Relaxed crystal structures

NdMgSi2 (I41/amd), relaxed in r2SCAN:
{"group": "I4_1/amd", "origin": 2, "cell": {"a": 4.262, "c": 36.658}, "sites": [["Nd", "8e", 0, 0.25, 0.2975], ["Mg", "8e", 0, 0.25, 0.1249], ["Si", "8e", 0, 0.25, 0.7641], ["Si", "8e", 0, 0.25, 0.8271]]}

CaNiSi2 (Cmcm), relaxed in PBEsol:
{"group": "Cmcm", "cell": {"a": 4.043, "b": 16.695, "c": 3.881}, "sites": [["Ca", "4c", 0, 0.1077, 0.25], ["Ni", "4c", 0, 0.3227, 0.25], ["Si", "4c", 0, 0.4588, 0.25], ["Si", "4c", 0, 0.751, 0.25]]}

CaLaSi2 (Amm2), relaxed in r2SCAN:
{"group": "Amm2", "cell": {"a": 3.94, "b": 4.562, "c": 11.005}, "sites": [["Ca", "2a", 0, 0, 0.138], ["La", "2b", 0.5, 0, 0.8588], ["Si", "2a", 0, 0, 0.4327], ["Si", "2b", 0.5, 0, 0.5698]]}

CaAcSi2 (Amm2), relaxed in r2SCAN:
{"group": "Amm2", "cell": {"a": 3.999, "b": 4.654, "c": 11.34}, "sites": [["Ca", "2a", 0, 0, 0.136], ["Ac", "2b", 0.5, 0, 0.8574], ["Si", "2a", 0, 0, 0.4395], ["Si", "2b", 0.5, 0, 0.5722]]}

CaLaSi2 (Pmmn), relaxed in r2SCAN:
{"group": "Pmmn", "origin": 2, "cell": {"a": 3.957, "b": 4.549, "c": 11.033}, "sites": [["Ca", "2a", 0.25, 0.25, 0.8926], ["La", "2b", 0.25, 0.75, 0.3894], ["Si", "2a", 0.25, 0.25, 0.177], ["Si", "2b", 0.25, 0.75, 0.6887]]}

CaSmSi2 (Pmmn), relaxed in r2SCAN:
{"group": "Pmmn", "origin": 2, "cell": {"a": 3.886, "b": 4.452, "c": 10.803}, "sites": [["Ca", "2a", 0.25, 0.25, 0.8899], ["Sm", "2b", 0.25, 0.75, 0.3911], ["Si", "2a", 0.25, 0.25, 0.1846], ["Si", "2b", 0.25, 0.75, 0.6736]]}

CaLuSi2 (Pmmn), relaxed in r2SCAN:
{"group": "Pmmn", "origin": 2, "cell": {"a": 3.793, "b": 4.284, "c": 10.612}, "sites": [["Ca", "2a", 0.25, 0.25, 0.8877], ["Lu", "2b", 0.25, 0.75, 0.3945], ["Si", "2a", 0.25, 0.25, 0.1919], ["Si", "2b", 0.25, 0.75, 0.6629]]}

NdRuSi2 (P21/m), relaxed in r2SCAN:
{"group": "P2_1/m", "cell": {"a": 4.475, "b": 4.084, "c": 8.281, "beta": 102.25}, "sites": [["Nd", "2e", 0.4104, 0.25, 0.7984], ["Ru", "2e", 0.1188, 0.25, 0.388], ["Si", "2e", 0.0372, 0.25, 0.0924], ["Si", "2e", 0.6683, 0.25, 0.4931]]}

CaLuSi2 (Pmma), relaxed in r2SCAN:
{"group": "Pmma", "cell": {"a": 3.803, "b": 4.291, "c": 21.156}, "sites": [["Ca", "2f", 0.25, 0.5, 0.9269], ["Ca", "2e", 0.25, 0, 0.1864], ["Lu", "2e", 0.25, 0, 0.6734], ["Lu", "2f", 0.25, 0.5, 0.4329], ["Si", "2e", 0.25, 0, 0.0345], ["Si", "2f", 0.25, 0.5, 0.7745], ["Si", "2f", 0.25, 0.5, 0.2988], ["Si", "2e", 0.25, 0, 0.538]]}

CaLuSi2 (P21/m), relaxed in r2SCAN:
{"group": "P2_1/m", "cell": {"a": 7.967, "b": 3.797, "c": 5.681, "beta": 91.73}, "sites": [["Ca", "2e", 0.1791, 0.25, 0.1142], ["Lu", "2e", 0.6751, 0.25, 0.3929], ["Si", "2e", 0.0419, 0.25, 0.6192], ["Si", "2e", 0.5357, 0.25, 0.8727]]}
